Relaxed surfaces of CdMg2As2 (Ibca)

Miller indices refer to the conventional cell with roughly a = 12.4 Å, b = 12.4 Å, c = 12.4 Å. A slab's termination, or an adsorbate's site, needn't be the most stable one. Unless it was free, the lattice is the bulk crystal's, which may come from another functional.

A (101) slab (32 As, 16 Cd and 32 Mg atoms), relaxed in r2SCAN with the first 40 atoms held:
80
Lattice="10.8057 0 0 3.6078 10.1856 0 0 0 30.3081" pbc="T T F"
Mg 11.735 6.578 11.632
Cd 4.571 8.64 11.602
Mg 2.56 3.645 11.706
As 5.306 3.749 11.693
As 1.913 1.117 11.815
As 9.12 6.21 11.815
Mg 10.12 1.351 11.925
As 12.713 8.984 11.938
Cd 4.74 1.124 12.029
Mg 7.9 3.868 11.999
As 2.027 5.25 13.75
Mg 8.054 7.528 13.803
Cd 7.782 0.089 13.915
Mg 4.748 5.069 13.88
As 9.007 2.547 14.022
As 5.408 7.64 14.022
Cd 10.232 5.005 14.128
Mg 2.461 0.025 14.163
Mg 2.762 7.752 14.24
As 8.79 10.029 14.293
Mg 10.115 1.226 16.044
Cd 2.469 3.97 16.015
Mg 7.895 3.743 16.118
As 8.909 6.296 16.105
As 5.295 3.977 16.228
As 12.502 9.07 16.228
Mg 4.648 1.449 16.338
As 1.903 1.345 16.351
Cd 6.246 6.639 16.441
Mg 9.888 8.701 16.411
As 9.229 2.704 18.162
Mg 13.389 7.625 18.215
Mg 9.967 5.33 18.292
Cd 6.286 9.852 18.328
As 5.404 0.001 18.434
As 1.805 5.094 18.434
Cd 8.13 0.335 18.54
Mg 4.449 4.858 18.576
Mg 1.027 2.562 18.653
As 5.186 7.483 18.706
As 1.793 1.059 7.092
As 5.223 3.907 7.266
As 12.473 9.191 7.346
As 9.213 6.417 7.377
Cd 9.826 9.002 7.396
Mg 6.711 5.908 7.543
Mg 4.214 8.987 7.555
Mg 2.799 3.304 7.76
Mg 11.812 6.771 7.888
Cd 10.313 1.566 8.07
Mg 6.135 2.549 9.254
As 5.635 7.708 9.305
Mg 2.746 0.223 9.413
Cd 9.825 4.804 9.489
As 5.395 0.016 9.622
As 12.555 4.988 9.564
Cd 4.527 5.265 9.552
Mg 8.278 7.647 9.77
Mg 11.673 9.976 9.754
As 8.722 2.424 9.886
Cd 8.211 3.542 20.461
Mg 9.841 8.762 20.499
As 12.54 8.782 20.493
As 1.941 1.104 20.623
Mg 4.523 1.377 20.575
As 9.034 6.277 20.67
As 5.456 3.87 20.815
Cd 12.008 6.109 20.926
Mg 6.388 6.465 20.855
Mg 4.337 9.008 20.867
Mg 11.65 2.608 22.31
Mg 8.347 0.145 22.408
Cd 3.989 5.34 22.559
As 5.752 0.105 22.684
Mg 6.433 2.576 22.809
Mg 9.845 5.063 22.795
As 9.012 2.59 22.934
Cd 7.323 8.824 22.913
As 5.105 7.689 22.973
As 12.357 4.901 23.281

A (001) slab (32 As, 16 Cd and 32 Mg atoms), relaxed in r2SCAN:
80
Lattice="12.4723 0 0 0 12.4804 0 0 0 26.8594" pbc="T T F"
As 0.424 3.185 6.893
As 5.812 9.295 6.893
As 3.118 6.24 7.241
As 9.354 0 7.354
Mg 10.725 2.193 8.002
Mg 7.983 10.287 8.002
Cd 1.265 1.682 8.752
Mg 1.292 4.734 8.83
Cd 8.419 5.282 8.824
Cd 10.289 7.199 8.824
Mg 4.944 7.746 8.83
Cd 4.971 10.799 8.752
Mg 4.376 4.687 8.854
Mg 1.86 7.794 8.854
Mg 8.033 1.074 9.241
Mg 10.675 11.407 9.241
As 9.383 3.095 10.198
As 9.325 9.385 10.198
As 6.198 5.908 10.262
As 0.038 6.573 10.262
As 6.041 0.017 10.409
As 2.988 3.184 10.405
As 3.248 9.297 10.405
As 0.195 12.463 10.409
Mg 11.129 4.677 11.507
Mg 7.579 7.804 11.507
Cd 10.785 1.322 11.77
Mg 4.693 1.699 11.791
Mg 1.543 10.782 11.791
Cd 7.923 11.159 11.77
Mg 7.725 4.351 11.896
Mg 10.983 8.13 11.896
Mg 1.49 1.688 12.047
Mg 4.747 10.792 12.047
Cd 4.321 4.91 12.055
Cd 1.915 7.57 12.055
As 9.354 6.24 12.863
As 3.118 0 13.266
As 12.269 3.189 13.346
As 6.439 9.292 13.346
As 6.033 3.189 13.513
As 0.203 9.292 13.513
As 9.354 0 13.594
As 3.118 6.24 13.996
Mg 7.726 1.688 14.813
Cd 10.557 4.91 14.805
Cd 8.151 7.57 14.805
Mg 10.983 10.792 14.813
Mg 1.489 4.351 14.964
Mg 4.747 8.13 14.964
Cd 4.549 1.322 15.09
Mg 10.929 1.699 15.068
Mg 7.779 10.782 15.068
Cd 1.687 11.159 15.09
Mg 4.893 4.677 15.352
Mg 1.343 7.804 15.352
As 12.277 0.017 16.45
As 9.225 3.184 16.455
As 9.484 9.297 16.455
As 6.431 12.463 16.45
As 12.434 5.908 16.598
As 6.274 6.573 16.598
As 3.147 3.095 16.662
As 3.089 9.385 16.662
Mg 1.797 1.074 17.619
Mg 4.439 11.407 17.619
Mg 7.528 4.734 18.03
Mg 10.612 4.687 18.005
Cd 2.183 5.282 18.036
Cd 4.053 7.199 18.036
Mg 11.181 7.746 18.03
Mg 8.096 7.794 18.005
Cd 7.502 1.682 18.107
Cd 11.207 10.799 18.107
Mg 4.489 2.193 18.857
Mg 1.747 10.287 18.857
As 3.118 0 19.505
As 9.354 6.24 19.618
As 6.66 3.185 19.967
As 12.048 9.295 19.967

A (001) slab (32 As, 16 Cd and 32 Mg atoms), relaxed in r2SCAN:
80
Lattice="12.4723 0 0 0 12.4804 0 0 0 26.8594" pbc="T T F"
As 0.361 3.156 6.878
As 5.875 9.324 6.878
As 9.354 0 7.35
As 3.118 6.24 7.251
Mg 10.695 2.177 7.985
Mg 8.014 10.303 7.985
Cd 1.228 1.681 8.745
Mg 1.294 4.742 8.741
Mg 4.942 7.739 8.741
Cd 5.008 10.799 8.745
Mg 4.363 4.697 8.863
Cd 8.403 5.288 8.868
Cd 10.306 7.193 8.868
Mg 1.873 7.784 8.863
Mg 8.029 1.068 9.24
Mg 10.679 11.412 9.24
As 9.377 3.099 10.2
As 9.332 9.381 10.2
As 6.186 5.931 10.263
As 0.051 6.549 10.263
As 6.045 0.016 10.419
As 2.977 3.176 10.393
As 3.26 9.304 10.393
As 0.191 12.465 10.419
Mg 11.133 4.672 11.509
Mg 7.575 7.809 11.509
Cd 10.788 1.321 11.777
Mg 4.687 1.699 11.78
Mg 1.549 10.781 11.78
Cd 7.921 11.159 11.777
Mg 7.715 4.362 11.897
Mg 10.994 8.119 11.897
Mg 1.488 1.694 12.046
Cd 4.297 4.895 12.049
Cd 1.939 7.586 12.049
Mg 4.748 10.787 12.046
As 9.354 6.24 12.866
As 3.118 0 13.266
As 12.262 3.188 13.354
As 6.446 9.293 13.354
As 6.026 3.188 13.505
As 0.21 9.293 13.505
As 9.354 0 13.594
As 3.118 6.24 13.994
Mg 7.724 1.694 14.813
Cd 10.533 4.895 14.81
Cd 8.175 7.586 14.81
Mg 10.984 10.787 14.813
Mg 1.479 4.362 14.962
Mg 4.758 8.119 14.962
Cd 4.552 1.321 15.082
Mg 10.924 1.699 15.079
Mg 7.785 10.781 15.079
Cd 1.684 11.159 15.082
Mg 4.897 4.672 15.35
Mg 1.339 7.809 15.35
As 12.281 0.016 16.44
As 6.427 12.465 16.44
As 9.213 3.176 16.466
As 9.496 9.304 16.466
As 12.422 5.931 16.596
As 6.287 6.549 16.596
As 3.14 3.099 16.66
As 3.096 9.381 16.66
Mg 1.793 1.068 17.62
Mg 4.443 11.412 17.62
Mg 10.599 4.697 17.996
Cd 2.166 5.288 17.991
Cd 4.07 7.193 17.991
Mg 8.109 7.784 17.996
Cd 7.465 1.681 18.115
Mg 7.53 4.742 18.118
Mg 11.179 7.739 18.118
Cd 11.244 10.799 18.115
Mg 4.459 2.177 18.874
Mg 1.777 10.303 18.874
As 3.118 0 19.51
As 9.354 6.24 19.608
As 6.597 3.156 19.981
As 12.111 9.324 19.981

A (110) slab (32 As, 16 Cd and 32 Mg atoms), relaxed in r2SCAN with the first 40 atoms held:
80
Lattice="10.8057 0 0 -3.5996 10.1886 0 0 0 30.2969" pbc="T T F"
Cd 0.971 5.138 11.601
Mg 4.455 2.676 11.737
As 5.31 0.066 11.821
Mg 8.055 7.396 11.81
As 1.809 2.542 11.944
As 5.412 7.636 11.944
Mg -0.837 2.409 12.15
As -1.692 5.018 12.066
Mg 2.768 7.877 12.077
Cd -0.954 10.135 12.286
As 1.921 6.284 14.013
Mg 6.189 9.091 14.027
Mg 6.288 1.003 14.057
As 5.19 3.501 14.149
Cd 4.748 6.103 14.126
As -2.013 8.595 14.149
Mg 2.469 3.704 14.241
Cd 7.79 3.951 14.172
As 8.903 1.346 14.285
Mg -0.678 6.306 14.271
Cd -0.914 10.107 16.012
Mg 2.568 7.643 16.148
Mg -0.683 2.675 16.221
As 5.314 7.706 16.232
As -1.79 5.088 16.355
As 1.813 10.182 16.355
As 1.911 2.47 16.477
Mg 7.908 7.5 16.488
Mg 4.657 2.533 16.561
Cd 8.139 0.068 16.697
Mg 7.903 3.87 18.438
As -1.678 8.829 18.424
Cd -0.565 6.224 18.537
Mg 4.756 6.471 18.468
As 9.238 1.58 18.56
Cd 2.477 4.073 18.583
As 2.035 6.674 18.56
Mg 1.035 1.084 18.682
As 5.304 3.892 18.696
Mg 0.937 9.172 18.652
As 1.606 2.501 7.219
As 5.281 0.036 7.418
Mg -0.911 2.672 7.525
As -1.739 5.095 7.529
Cd 6.427 5.105 7.516
As 5.636 7.636 7.511
Mg 3.185 8.27 7.722
Mg 4.047 2.203 7.864
Mg -2.561 7.486 7.96
Cd 1.168 4.82 8.21
Cd 6.569 1.035 9.525
As 5.42 3.717 9.541
Mg 0.656 9.05 9.525
Mg 1.121 1.421 9.587
As 2.029 6.75 9.668
Cd 6.075 9.142 9.749
As 9.172 1.542 9.762
Mg 8.123 4.037 9.841
Mg 4.65 6.236 9.808
As -1.931 9.021 9.894
Cd 8.317 0.027 20.517
As 8.867 5.121 20.631
Mg 8.065 7.72 20.566
Mg 4.443 2.422 20.772
As 1.747 2.675 20.826
As 5.414 7.586 20.765
As 5.558 0.021 20.856
Mg -0.892 2.758 20.935
Mg 2.764 7.497 21.02
Cd 6.22 4.997 21.296
Cd 1.157 0.666 22.337
Mg -0.606 6.156 22.546
Mg 2.779 4.384 22.627
Cd 0.533 8.915 22.622
Mg 6.701 1.606 22.74
As 9.229 1.144 22.938
Mg 6.169 8.813 22.901
As 5.143 3.55 23.137
As -2.037 8.424 23.1
As 1.77 6.617 23.284

A (011) slab (32 As, 16 Cd and 32 Mg atoms), relaxed in r2SCAN with the first 40 atoms held:
80
Lattice="10.8057 0 0 -3.5984 10.189 0 0 0 30.3649" pbc="T T F"
As 2.018 6.216 11.601
Cd 6.237 9.241 11.743
Mg 6.172 1.082 11.776
Mg 4.739 6.238 11.823
As 5.297 3.684 11.873
Mg 7.891 4.009 11.923
As -1.905 8.779 11.873
Mg 2.551 3.643 11.969
Cd -0.582 6.421 12.002
As 8.776 1.436 12.144
Mg 2.751 0.001 13.803
Cd 2.46 7.538 13.842
As 5.287 7.726 13.942
As 5.395 0.006 14.078
Mg -0.695 2.687 14.066
As 8.998 5.1 14.078
Mg 7.886 7.514 14.09
As 1.904 2.475 14.214
Cd 4.731 2.663 14.314
Mg 8.038 0.011 14.353
As -1.585 8.765 16.012
Cd 7.773 3.78 16.154
Mg -0.7 6.192 16.234
Mg 4.64 6.557 16.187
As 9.096 1.422 16.283
Mg 2.452 3.962 16.333
As 1.894 6.516 16.283
Cd 0.954 0.959 16.413
Mg 1.018 9.119 16.38
As 5.173 3.984 16.555
Mg 4.52 10.143 18.214
Cd -2.684 7.908 18.253
As 8.886 5.18 18.353
Mg 4.438 2.309 18.477
As 1.792 2.555 18.489
Mg -0.854 2.8 18.501
As 5.395 7.649 18.489
As 1.905 10.118 18.625
Cd 2.669 7.39 18.725
Mg 6.271 5.155 18.764
As 5.584 3.566 7.02
As 9.17 1.576 7.338
As 1.892 6.329 7.281
Mg 0.973 1.43 7.548
As -2.063 9.096 7.604
Cd 0.424 8.383 7.659
Mg 6.607 1.26 7.751
Mg 7.979 3.971 7.826
Cd 4.385 5.73 7.77
Mg 6.158 9.345 7.975
Mg 0.944 5.053 9.312
Cd 4.569 2.848 9.381
Mg 2.756 7.76 9.539
As 1.67 10.179 9.527
Mg 8.091 7.438 9.618
As 5.428 7.561 9.624
As 1.815 2.576 9.675
As -1.664 5.051 9.81
Mg 2.605 0.047 9.869
Cd 9.861 2.27 9.893
As 9.225 1.079 20.408
Cd 2.601 4.125 20.632
Mg -0.97 6.253 20.601
As -1.847 8.847 20.649
Mg 1.119 1.181 20.655
As 5.307 3.619 20.726
Mg 6.143 8.674 20.831
Mg 0.733 9.18 20.832
Cd 6.64 1.186 21.023
As 1.7 6.615 21.086
Cd 9.709 2.81 22.25
Mg 6.459 5.23 22.354
Mg 4.077 2.1 22.584
Mg 3.213 8.188 22.63
As 1.598 2.653 22.845
Cd -2.675 7.822 22.939
As 5.356 0.012 23.028
Mg 0.784 5.075 22.962
As -1.783 5.215 22.979
As 5.58 7.485 23.134

A (010) slab (32 As, 16 Cd and 32 Mg atoms), relaxed in r2SCAN with the first 28 atoms held:
80
Lattice="12.4794 0 0 0 12.4804 0 0 0 26.8523" pbc="T T F"
As 0.384 0 11.808
As 6.624 0 11.808
As 3.12 3.12 11.808
As 9.36 3.12 11.808
As 5.855 6.24 11.808
As 12.095 6.24 11.808
As 3.12 9.36 11.808
As 9.36 9.36 11.808
Cd 4.755 1.334 13.108
Cd 7.724 4.906 13.108
Cd 1.484 7.574 13.108
Cd 10.995 11.146 13.108
Mg 1.483 1.792 13.426
Mg 10.996 4.448 13.426
Mg 4.757 8.033 13.426
Mg 7.723 10.688 13.426
Mg 8.03 1.59 13.526
Mg 4.45 4.651 13.526
Mg 10.69 7.83 13.526
Mg 1.79 10.891 13.526
As 6.24 3.12 14.734
As 0 9.36 14.734
As 3.12 0.174 14.926
As 9.36 6.067 14.926
As 3.12 6.414 14.926
As 9.36 12.307 14.926
As 0 3.12 15.117
As 6.24 9.36 15.117
Mg 1.343 4.846 7.584
Mg 4.897 11.086 7.584
As 6.202 3.076 8.638
As 9.266 6.231 8.611
As 0.037 9.316 8.638
As 9.453 12.472 8.611
As 12.473 3.115 8.733
As 6.246 9.355 8.733
As 3.013 6.215 8.776
As 3.227 12.455 8.776
Mg 7.9 1.582 9.919
Mg 7.732 4.633 9.9
Mg 10.819 7.822 9.919
Mg 10.987 10.873 9.9
Mg 1.663 1.623 10.031
Mg 4.628 4.579 10.014
Mg 10.756 4.654 9.996
Mg 4.577 7.863 10.031
Mg 1.612 10.819 10.014
Mg 7.963 10.894 9.996
Mg 4.838 1.546 10.076
Mg 1.402 7.786 10.076
Cd 10.933 1.369 10.265
Cd 7.786 7.609 10.265
Cd 1.399 4.714 10.512
Cd 4.841 10.955 10.512
Mg 10.676 1.606 16.354
Mg 1.799 4.636 16.357
Mg 8.043 7.847 16.354
Mg 4.441 10.877 16.357
Cd 1.398 1.231 16.573
Mg 4.672 1.699 16.635
Mg 7.807 4.548 16.633
Cd 11.077 5.009 16.574
Cd 4.842 7.471 16.573
Mg 1.568 7.939 16.635
Mg 10.913 10.788 16.633
Cd 7.642 11.249 16.574
As 2.837 3.015 18.212
As 9.643 3.228 18.215
As 3.403 9.255 18.212
As 9.076 9.468 18.215
As 12.137 0.201 18.291
Cd 7.912 1.379 18.262
Cd 4.567 4.866 18.269
As 0.341 6.042 18.289
As 6.582 6.442 18.291
Cd 10.807 7.62 18.262
Cd 1.672 11.106 18.269
As 5.899 12.282 18.289
Mg 0 3.118 18.594
Mg 6.24 9.359 18.594
